Relaxed point defects in Zn4Te3Se (P-43m)

Each is one defect in a periodic cell, named by the atoms that it adds and removes. Nearby atoms may have rearranged, and its site needn't be the most stable one. Unless it was free, the lattice is the bulk crystal's, which may come from another functional.

One interstitial Sb atom (SbSe8Te24Zn32, net moment 1 μB), relaxed in r2SCAN+rVV10 with the lattice free:
65
Lattice="12.065 -0.0458 -0.09 -0.0472 11.9859 0.0471 11.9274 11.986 12.0221" pbc="T T T"
Se 12.064 0.006 -0.071
Te 2.915 3.093 0.034
Se 12.069 5.922 -0.03
Se 5.995 6.048 -0.012
Te 2.911 9.016 0.085
Sb 5.443 12.489 0.54
Zn 13.433 1.483 1.416
Zn 10.54 4.605 1.429
Zn 13.432 7.42 1.407
Zn 7.402 7.562 1.403
Zn 10.562 10.54 1.397
Zn 4.525 4.636 1.457
Zn 7.581 1.661 1.564
Zn 4.149 10.581 1.833
Te 11.964 3.03 2.974
Te 8.946 6.045 2.969
Te 15.001 5.984 2.957
Te 11.983 8.979 2.983
Te 8.976 11.966 2.989
Te 5.949 3.093 3.068
Te 5.897 9.016 3.071
Te 14.738 12.052 3.219
Zn 13.428 4.566 4.529
Zn 10.528 7.443 4.531
Zn 16.55 7.42 4.526
Zn 7.43 4.615 4.565
Zn 7.366 10.578 4.576
Zn 10.491 13.425 4.563
Zn 16.495 13.469 4.572
Zn 13.277 10.509 4.681
Se 17.988 5.922 5.888
Se 17.981 11.992 5.941
Se 11.976 6.005 5.982
Te 8.972 9.012 5.976
Te 14.975 8.979 5.974
Te 8.927 14.996 6.006
Te 14.937 15.016 6.04
Se 11.902 12.014 6.055
Zn 7.453 7.335 7.308
Zn 13.427 7.443 7.43
Zn 16.56 10.54 7.395
Zn 19.389 13.45 7.373
Zn 10.503 10.558 7.454
Zn 13.395 13.425 7.467
Zn 10.494 16.523 7.463
Zn 16.481 16.591 7.465
Te 18.036 8.8 8.711
Te 11.981 9.012 8.986
Te 14.968 11.966 8.981
Te 9.007 12.095 8.951
Te 11.951 14.996 9.03
Te 17.972 15.037 8.952
Te 8.937 17.97 9.02
Te 14.942 18.031 9.059
Zn 19.918 10.12 10.014
Zn 16.346 13.647 10.424
Zn 22.559 13.45 10.543
Zn 19.383 16.596 10.549
Zn 13.381 10.578 10.592
Zn 13.345 16.601 10.575
Zn 10.602 19.321 10.551
Zn 16.507 19.548 10.603
Se 18.217 22.313 11.715
Te 21.174 20.786 11.943
Te 20.98 15.037 11.96
